Relaxed surfaces of Mo2W3O15 (R3c)

Miller indices refer to the conventional cell with roughly a = 5.2 Å, c = 66.2 Å. A slab's termination, or an adsorbate's site, needn't be the most stable one. Unless it was free, the lattice is the bulk crystal's, which may come from another functional.

A (11-20) slab (16 Mo, 120 O and 24 W atoms), relaxed in r2SCAN+rVV10 with the first 60 atoms held:
160
Lattice="8.9409 0 0 2.9803 22.2245 0 0 0 25.5479" pbc="T T F"
O 4.483 3.331 11.021
O 1.506 7.771 11.027
O 7.458 12.219 11.032
O 4.479 16.661 11.035
O 10.443 21.115 11.02
Mo 8.941 0.264 11.483
W 2.98 2.482 11.483
Mo 5.961 4.706 11.483
W 8.941 6.924 11.483
W 2.98 9.154 11.483
Mo 5.961 11.376 11.483
W 8.941 13.594 11.483
Mo 2.98 15.818 11.483
W 5.961 18.036 11.483
W 8.941 20.266 11.483
O 1.498 1.107 11.935
O 7.459 5.548 11.932
O 4.482 10.002 11.946
O 10.444 14.443 11.945
O 7.466 18.883 11.94
O 4.113 1.107 12.542
O 1.13 5.548 12.542
O 7.101 10.002 12.532
O 4.119 14.443 12.532
O 10.074 18.883 12.532
O 7.801 1.107 12.555
O 4.823 5.548 12.557
O 1.828 10.002 12.553
O 7.789 14.443 12.554
O 4.812 18.883 12.559
O 2.629 3.331 13.016
O 6.299 3.331 12.994
O 3.322 7.771 12.989
O 8.584 7.771 13.016
O 5.603 12.219 13.006
O 9.291 12.219 12.993
O 2.62 16.661 13.005
O 6.313 16.661 12.991
O 3.319 21.115 12.995
O 8.591 21.115 13.016
O 8.954 3.331 13.602
O 5.976 7.771 13.608
O 2.988 12.219 13.613
O 8.949 16.661 13.616
O 5.972 21.115 13.601
Mo 4.47 0.264 14.064
W 7.451 2.482 14.064
Mo 1.49 4.706 14.064
W 4.47 6.924 14.064
W 7.451 9.154 14.064
Mo 10.431 11.376 14.064
W 4.47 13.594 14.064
Mo 7.451 15.818 14.064
W 10.431 18.036 14.064
W 4.47 20.266 14.064
O 5.968 1.107 14.516
O 2.988 5.548 14.513
O 8.953 10.002 14.528
O 5.973 14.443 14.526
O 2.996 18.883 14.521
O 7.165 9.585 7.232
O 4.163 14.105 7.242
O 4.199 0.7 7.252
O 1.191 5.164 7.257
O 10.049 18.594 7.261
O 6.406 3.237 7.842
O 3.417 7.671 7.838
O 9.439 12.035 7.801
O 6.461 16.483 7.797
O 3.416 20.984 7.828
O 9.024 3.125 8.538
O 6.026 20.919 8.538
O 6.033 7.561 8.554
O 3.079 12.033 8.558
O 9.045 16.47 8.552
Mo 4.307 0.175 8.839
Mo 1.32 4.619 8.835
W 7.287 9.064 8.844
W 4.303 13.52 8.831
W 10.251 17.971 8.826
W 7.331 2.389 8.991
W 4.346 6.833 8.988
Mo 10.331 11.266 8.995
Mo 7.349 15.708 8.99
W 4.353 20.163 8.987
O 6.096 0.872 9.095
O 3.112 5.304 9.084
O 9.054 9.755 9.122
O 6.091 14.188 9.104
O 3.099 18.617 9.067
O 3.316 1.232 9.821
O 9.277 5.668 9.838
O 6.273 10.136 9.8
O 3.303 14.571 9.824
O 8.63 0.964 9.907
O 5.639 5.403 9.91
O 2.665 9.858 9.889
O 8.628 14.299 9.888
O 5.631 18.746 9.893
O 9.263 18.991 9.871
O 1.863 3.346 10.409
O 7.824 7.784 10.398
O 4.857 12.243 10.422
O 10.818 16.681 10.424
O 7.824 21.132 10.404
O 7.056 3.236 10.506
O 4.059 7.68 10.508
O 10.022 12.131 10.486
O 7.039 16.576 10.48
O 4.061 21.007 10.498
O 2.571 9.895 15.05
O 8.547 14.348 15.042
O 5.549 18.793 15.04
O 8.532 1.018 15.062
O 3.367 1.131 15.126
O 5.549 5.463 15.068
O 9.328 5.568 15.124
O 6.333 10.019 15.144
O 3.353 14.459 15.139
O 9.315 18.896 15.15
O 10.12 12.076 15.641
O 7.129 16.516 15.638
O 7.138 3.187 15.66
O 1.813 3.459 15.724
O 4.141 7.633 15.655
O 7.773 7.879 15.676
O 4.806 12.344 15.727
O 10.767 16.78 15.71
O 4.155 20.97 15.659
O 7.763 21.248 15.748
O 4.601 3.076 16.444
O 10.544 20.867 16.426
O 1.609 7.505 16.481
O 7.586 11.984 16.453
O 4.602 16.416 16.464
Mo 8.84 0.154 16.553
Mo 5.859 4.595 16.558
W 2.863 9.051 16.561
W 8.821 13.501 16.557
W 5.836 17.946 16.56
W 2.812 2.408 16.717
W 8.76 6.858 16.722
Mo 5.797 11.287 16.709
Mo 2.811 15.731 16.713
W 8.777 20.176 16.703
O 1.589 0.92 16.99
O 7.555 5.358 16.996
O 4.536 9.807 17.01
O 10.514 14.238 17.009
O 7.523 18.674 16.994
O 7.949 0.923 17.747
O 1.926 9.872 17.72
O 7.896 14.349 17.706
O 4.907 18.784 17.71
O 4.971 5.371 17.751
O 2.673 2.992 18.306
O 8.559 7.482 18.287
O 5.689 11.812 18.296
O 2.681 16.277 18.29
O 8.656 20.697 18.316

A (11-20) slab (24 Mo, 180 O and 36 W atoms), relaxed in r2SCAN+rVV10 with the first 100 atoms held:
240
Lattice="8.9409 0 0 2.9803 22.2245 0 0 0 30.71" pbc="T T F"
O 4.113 1.107 12.542
O 1.13 5.548 12.542
O 7.101 10.002 12.532
O 4.119 14.443 12.532
O 10.074 18.883 12.532
O 7.801 1.107 12.555
O 4.823 5.548 12.557
O 1.828 10.002 12.553
O 7.789 14.443 12.554
O 4.812 18.883 12.559
O 2.629 3.331 13.016
O 6.299 3.331 12.994
O 3.322 7.771 12.989
O 8.584 7.771 13.016
O 5.603 12.219 13.006
O 9.291 12.219 12.993
O 2.62 16.661 13.005
O 6.313 16.661 12.991
O 3.319 21.115 12.995
O 8.591 21.115 13.016
O 8.954 3.331 13.602
O 5.976 7.771 13.608
O 2.988 12.219 13.613
O 8.949 16.661 13.616
O 5.972 21.115 13.601
Mo 4.47 0.264 14.064
W 7.451 2.482 14.064
Mo 1.49 4.706 14.064
W 4.47 6.924 14.064
W 7.451 9.154 14.064
Mo 10.431 11.376 14.064
W 4.47 13.594 14.064
Mo 7.451 15.818 14.064
W 10.431 18.036 14.064
W 4.47 20.266 14.064
O 5.968 1.107 14.516
O 2.988 5.548 14.513
O 8.953 10.002 14.528
O 5.973 14.443 14.526
O 2.996 18.883 14.521
O 3.331 1.107 15.136
O 8.583 1.107 15.123
O 5.6 5.548 15.124
O 9.293 5.548 15.138
O 2.63 10.002 15.113
O 6.299 10.002 15.134
O 3.319 14.443 15.135
O 8.59 14.443 15.113
O 5.603 18.883 15.113
O 9.283 18.883 15.14
O 1.829 3.331 15.575
O 7.099 3.331 15.597
O 4.113 7.771 15.597
O 7.793 7.771 15.57
O 4.821 12.219 15.574
O 10.073 12.219 15.587
O 7.09 16.661 15.586
O 10.783 16.661 15.572
O 4.121 21.115 15.597
O 7.789 21.115 15.576
O 4.483 3.331 16.184
O 1.506 7.771 16.189
O 7.458 12.219 16.194
O 4.479 16.661 16.197
O 10.443 21.115 16.182
Mo 8.941 0.264 16.645
W 2.98 2.482 16.645
Mo 5.961 4.706 16.645
W 8.941 6.924 16.645
W 2.98 9.154 16.645
Mo 5.961 11.376 16.645
W 8.941 13.594 16.645
Mo 2.98 15.818 16.645
W 5.961 18.036 16.645
W 8.941 20.266 16.645
O 1.498 1.107 17.097
O 7.459 5.548 17.094
O 4.482 10.002 17.109
O 10.444 14.443 17.107
O 7.466 18.883 17.102
O 4.113 1.107 17.704
O 7.801 1.107 17.717
O 1.13 5.548 17.705
O 4.823 5.548 17.719
O 1.828 10.002 17.715
O 7.101 10.002 17.694
O 4.119 14.443 17.694
O 7.789 14.443 17.716
O 4.812 18.883 17.721
O 10.074 18.883 17.694
O 2.629 3.331 18.178
O 6.299 3.331 18.156
O 3.322 7.771 18.151
O 8.584 7.771 18.178
O 5.603 12.219 18.168
O 9.291 12.219 18.155
O 2.62 16.661 18.167
O 6.313 16.661 18.153
O 3.319 21.115 18.157
O 8.591 21.115 18.178
O 4.193 0.666 7.22
O 1.148 5.175 7.226
O 7.168 9.548 7.21
O 4.132 14.094 7.205
O 9.967 18.636 7.225
O 6.429 3.271 7.829
O 3.407 7.712 7.843
O 9.474 12.043 7.789
O 6.502 16.525 7.78
O 3.425 21.017 7.814
O 9.046 3.112 8.545
O 6.024 7.558 8.571
O 3.102 12.028 8.59
O 9.081 16.458 8.558
O 6.028 20.911 8.559
Mo 4.303 0.185 8.821
Mo 1.309 4.631 8.801
W 7.276 9.075 8.838
W 4.284 13.548 8.806
W 10.227 18.001 8.776
W 7.331 2.394 8.973
O 3.114 5.298 9.015
W 4.33 6.837 8.969
Mo 10.336 11.257 8.994
Mo 7.354 15.71 8.972
O 3.087 18.613 8.976
W 4.343 20.163 8.964
O 6.099 0.886 9.053
O 9.044 9.769 9.107
O 6.082 14.215 9.051
O 3.326 1.277 9.77
O 9.29 5.694 9.806
O 6.268 10.185 9.753
O 3.295 14.63 9.772
O 9.273 19.026 9.844
O 8.601 0.945 9.908
O 5.605 5.383 9.913
O 2.628 9.817 9.885
O 8.589 14.269 9.885
O 5.58 18.714 9.887
O 1.877 3.396 10.421
O 7.83 7.811 10.4
O 4.874 12.32 10.438
O 10.824 16.759 10.446
O 7.84 21.175 10.407
O 7.049 3.225 10.494
O 4.032 7.643 10.508
O 10.015 12.114 10.483
O 7.036 16.562 10.465
O 4.026 20.975 10.486
O 4.504 3.293 11.065
O 1.508 7.742 11.075
O 7.482 12.18 11.072
O 4.502 16.625 11.074
O 10.453 21.094 11.067
Mo 8.926 0.252 11.482
W 2.967 2.496 11.486
Mo 5.943 4.691 11.479
W 8.922 6.925 11.49
W 2.963 9.127 11.483
Mo 5.943 11.403 11.481
W 8.923 13.575 11.481
Mo 2.956 15.849 11.475
W 5.935 18.014 11.475
W 8.931 20.276 11.486
O 1.538 1.07 11.854
O 7.488 5.52 11.868
O 4.503 9.981 11.854
O 10.462 14.422 11.861
O 7.475 18.865 11.858
O 8.972 3.31 18.849
O 8.979 16.632 18.842
O 5.985 7.753 18.852
O 3.028 12.182 18.856
O 5.993 21.093 18.856
Mo 4.453 0.29 19.229
W 7.433 2.463 19.229
Mo 1.465 4.737 19.235
W 4.445 6.902 19.235
W 7.44 9.164 19.224
Mo 10.417 11.364 19.228
W 4.457 13.609 19.224
Mo 7.433 15.803 19.231
W 10.412 18.037 19.22
W 4.454 20.239 19.227
O 5.992 1.068 19.638
O 3.012 5.513 19.636
O 8.963 9.981 19.643
O 5.994 14.405 19.645
O 2.998 18.854 19.635
O 8.525 1.002 20.227
O 5.546 5.45 20.245
O 2.536 9.862 20.224
O 8.54 14.337 20.216
O 5.522 18.756 20.202
O 3.384 1.207 20.272
O 9.333 5.646 20.264
O 6.349 10.063 20.303
O 3.367 14.508 20.289
O 9.32 18.923 20.31
O 7.099 3.157 20.825
O 4.09 7.602 20.823
O 10.092 12.057 20.802
O 7.095 16.495 20.797
O 4.118 20.929 20.825
O 1.805 3.517 20.938
O 7.783 7.914 20.866
O 4.816 12.39 20.94
O 10.781 16.807 20.904
O 7.759 21.297 20.957
O 10.534 20.881 21.603
Mo 8.845 0.145 21.716
O 4.592 3.103 21.659
Mo 5.864 4.597 21.738
O 1.597 7.501 21.733
W 2.853 9.051 21.746
O 7.589 11.999 21.657
W 8.822 13.506 21.737
O 4.604 16.41 21.695
W 5.82 17.949 21.74
W 2.794 2.435 21.904
W 8.737 6.889 21.934
Mo 5.794 11.297 21.889
Mo 2.8 15.743 21.909
W 8.767 20.187 21.872
O 1.612 0.916 22.119
O 7.514 18.671 22.139
O 7.591 5.346 22.152
O 4.538 9.798 22.151
O 10.536 14.225 22.165
O 7.984 0.931 22.921
O 5.012 5.413 22.93
O 1.935 9.905 22.896
O 7.919 14.384 22.881
O 4.897 18.824 22.867
O 2.642 2.982 23.505
O 8.477 7.524 23.485
O 5.683 11.778 23.49
O 2.638 16.287 23.484
O 8.658 20.66 23.5
